Relaxed structures from a DFT study of the reaction H* → H(g) (desorption of a radical) at a surface Si atom on H-covered 3C-SiC(001)-2×1

They can include metastable forms and reference structures, such as a clean host or a free molecule. Learned potentials proposed many of the starting structures, and made any amorphous part.

A slab (C48H32Si64), relaxed in r2SCAN+rVV10 with the first 48 atoms held:
144
Lattice="12.311 0 0 0 12.311 0 0 0 22.5" pbc="T T F"
H 1.539 1.739 6
H 4.617 1.739 6
H 7.694 1.739 6
H 10.772 1.739 6
H 1.539 4.416 6
H 4.617 4.416 6
H 7.694 4.416 6
H 10.772 4.416 6
H 1.539 7.895 6
H 4.617 7.895 6
H 7.694 7.895 6
H 10.772 7.895 6
H 1.539 10.572 6
H 4.617 10.572 6
H 7.694 10.572 6
H 10.772 10.572 6
Si 1.539 1.21 7.393
Si 4.617 1.21 7.393
Si 7.694 1.21 7.393
Si 10.772 1.21 7.393
Si 1.539 4.946 7.393
Si 4.617 4.946 7.393
Si 7.694 4.946 7.393
Si 10.772 4.946 7.393
Si 1.539 7.365 7.393
Si 4.617 7.365 7.393
Si 7.694 7.365 7.393
Si 10.772 7.365 7.393
Si 1.539 11.101 7.393
Si 4.617 11.101 7.393
Si 7.694 11.101 7.393
Si 10.772 11.101 7.393
C 0 1.539 8.399
C 3.078 1.539 8.399
C 6.156 1.539 8.399
C 9.233 1.539 8.399
C 0 4.617 8.399
C 3.078 4.617 8.399
C 6.156 4.617 8.399
C 9.233 4.617 8.399
C 0 7.694 8.399
C 3.078 7.694 8.399
C 6.156 7.694 8.399
C 9.233 7.694 8.399
C 0 10.772 8.399
C 3.078 10.772 8.399
C 6.156 10.772 8.399
C 9.233 10.772 8.399
Si 3.09 0 9.526
Si 6.144 0 9.526
Si 9.245 0 9.526
Si 12.299 0 9.526
Si 3.089 3.078 9.456
Si 6.144 3.078 9.456
Si 9.245 3.078 9.456
Si 12.299 3.078 9.456
Si 3.09 6.155 9.526
Si 6.143 6.156 9.526
Si 9.245 6.156 9.526
Si 12.299 6.155 9.526
Si 3.089 9.233 9.456
Si 6.144 9.233 9.456
Si 9.245 9.233 9.456
Si 12.299 9.233 9.456
C 1.539 3.078 10.534
C 7.694 3.078 10.534
C 1.539 9.233 10.534
C 7.694 9.233 10.534
C 1.539 0 10.575
C 4.617 0 10.628
C 7.694 0 10.575
C 10.772 0 10.628
C 4.616 3.078 10.587
C 10.772 3.078 10.586
C 1.539 6.155 10.575
C 4.617 6.156 10.628
C 7.694 6.156 10.575
C 10.772 6.155 10.628
C 4.617 9.233 10.586
C 10.772 9.233 10.587
Si 1.539 1.552 11.623
Si 7.694 1.552 11.623
Si 1.539 4.604 11.623
Si 7.694 4.603 11.623
Si 1.539 7.707 11.622
Si 7.694 7.708 11.623
Si 1.539 10.759 11.623
Si 7.694 10.759 11.623
Si 4.617 1.551 11.717
Si 10.772 1.551 11.717
Si 4.617 4.604 11.717
Si 10.772 4.604 11.717
Si 4.616 7.707 11.717
Si 10.772 7.707 11.717
Si 4.617 10.76 11.717
Si 10.772 10.76 11.717
C 0.02 1.545 12.76
C 3.058 1.545 12.759
C 6.176 1.545 12.76
C 9.213 1.545 12.76
C 0.02 4.61 12.76
C 3.058 4.61 12.759
C 6.176 4.61 12.76
C 9.213 4.61 12.76
C 0.02 7.701 12.76
C 3.057 7.701 12.759
C 6.176 7.701 12.76
C 9.213 7.701 12.76
C 0.02 10.766 12.76
C 3.058 10.766 12.759
C 6.176 10.766 12.759
C 9.213 10.766 12.76
Si 0.348 0 13.789
Si 2.73 0 13.789
Si 6.503 0 13.789
Si 8.885 0 13.789
Si 0.348 3.078 13.805
Si 2.73 3.078 13.805
Si 6.504 3.078 13.805
Si 8.885 3.078 13.805
Si 0.348 6.156 13.789
Si 2.73 6.156 13.789
Si 6.504 6.155 13.789
Si 8.885 6.156 13.789
Si 0.349 9.233 13.805
Si 2.73 9.233 13.805
Si 6.504 9.233 13.805
Si 8.885 9.233 13.805
H 3.439 0 15.094
H 5.794 0 15.094
H 9.594 0 15.095
H 11.95 0 15.094
H 3.445 3.078 15.106
H 5.787 3.078 15.106
H 9.601 3.078 15.106
H 11.944 3.078 15.107
H 3.44 6.156 15.094
H 5.795 6.155 15.095
H 9.595 6.155 15.094
H 11.951 6.155 15.094
H 3.446 9.233 15.106
H 5.788 9.233 15.106
H 9.601 9.233 15.107
H 11.944 9.233 15.106

A slab (C48H31Si64, net moment 1 μB), relaxed in r2SCAN+rVV10 with the first 48 atoms held:
143
Lattice="12.311 0 0 0 12.311 0 0 0 22.5" pbc="T T F"
H 1.539 1.739 6
H 4.617 1.739 6
H 7.694 1.739 6
H 10.772 1.739 6
H 1.539 4.416 6
H 4.617 4.416 6
H 7.694 4.416 6
H 10.772 4.416 6
H 1.539 7.895 6
H 4.617 7.895 6
H 7.694 7.895 6
H 10.772 7.895 6
H 1.539 10.572 6
H 4.617 10.572 6
H 7.694 10.572 6
H 10.772 10.572 6
Si 1.539 1.21 7.393
Si 4.617 1.21 7.393
Si 7.694 1.21 7.393
Si 10.772 1.21 7.393
Si 1.539 4.946 7.393
Si 4.617 4.946 7.393
Si 7.694 4.946 7.393
Si 10.772 4.946 7.393
Si 1.539 7.365 7.393
Si 4.617 7.365 7.393
Si 7.694 7.365 7.393
Si 10.772 7.365 7.393
Si 1.539 11.101 7.393
Si 4.617 11.101 7.393
Si 7.694 11.101 7.393
Si 10.772 11.101 7.393
C 0 1.539 8.399
C 3.078 1.539 8.399
C 6.156 1.539 8.399
C 9.233 1.539 8.399
C 0 4.617 8.399
C 3.078 4.617 8.399
C 6.156 4.617 8.399
C 9.233 4.617 8.399
C 0 7.694 8.399
C 3.078 7.694 8.399
C 6.156 7.694 8.399
C 9.233 7.694 8.399
C 0 10.772 8.399
C 3.078 10.772 8.399
C 6.156 10.772 8.399
C 9.233 10.772 8.399
Si 3.09 0 9.526
Si 6.144 0 9.526
Si 9.246 0 9.527
Si 12.299 0 9.527
Si 3.089 3.077 9.455
Si 6.145 3.078 9.456
Si 9.245 3.078 9.457
Si 12.299 3.078 9.457
Si 3.089 6.156 9.525
Si 6.143 6.156 9.526
Si 9.245 6.156 9.527
Si 12.299 6.156 9.527
Si 3.089 9.234 9.455
Si 6.145 9.233 9.456
Si 9.245 9.233 9.457
Si 12.299 9.233 9.457
C 1.539 3.078 10.534
C 7.695 3.079 10.536
C 1.539 9.233 10.534
C 7.695 9.232 10.536
C 1.539 0 10.575
C 4.616 0 10.627
C 7.695 0 10.575
C 10.772 0 10.628
C 4.616 3.076 10.584
C 10.773 3.079 10.589
C 1.539 6.155 10.574
C 4.616 6.156 10.625
C 7.694 6.155 10.576
C 10.772 6.156 10.63
C 4.616 9.235 10.584
C 10.773 9.232 10.589
Si 1.539 1.552 11.623
Si 7.694 1.552 11.623
Si 1.54 4.604 11.622
Si 7.693 4.608 11.627
Si 1.54 7.707 11.622
Si 7.693 7.703 11.627
Si 1.539 10.759 11.623
Si 7.694 10.759 11.623
Si 4.617 1.551 11.716
Si 10.772 1.551 11.718
Si 4.615 4.602 11.711
Si 10.774 4.605 11.721
Si 4.615 7.709 11.711
Si 10.774 7.706 11.721
Si 4.617 10.76 11.716
Si 10.772 10.76 11.718
C 0.02 1.546 12.76
C 3.058 1.545 12.759
C 6.175 1.544 12.757
C 9.213 1.545 12.76
C 0.024 4.612 12.763
C 3.059 4.609 12.755
C 6.168 4.606 12.756
C 9.214 4.609 12.764
C 0.024 7.699 12.763
C 3.059 7.702 12.755
C 6.168 7.705 12.756
C 9.214 7.702 12.764
C 0.02 10.765 12.76
C 3.058 10.766 12.759
C 6.175 10.767 12.757
C 9.213 10.766 12.76
Si 0.349 0 13.789
Si 2.73 0 13.789
Si 6.503 0 13.788
Si 8.884 0 13.789
Si 0.351 3.077 13.806
Si 2.731 3.078 13.803
Si 6.5 3.075 13.805
Si 8.882 3.075 13.807
Si 0.359 6.156 13.795
Si 2.752 6.156 13.786
Si 6.501 6.156 13.788
Si 8.89 6.156 13.789
Si 0.351 9.234 13.806
Si 2.731 9.233 13.803
Si 6.5 9.236 13.805
Si 8.882 9.236 13.807
H 3.439 0 15.094
H 5.793 0 15.093
H 9.593 0 15.094
H 11.951 0 15.095
H 3.449 3.081 15.103
H 5.784 3.072 15.105
H 9.597 3.075 15.109
H 11.945 3.078 15.107
H 3.515 6.156 15.066
H 9.583 6.156 15.101
H 11.959 6.156 15.1
H 3.449 9.23 15.103
H 5.784 9.239 15.105
H 9.597 9.236 15.109
H 11.945 9.234 15.107
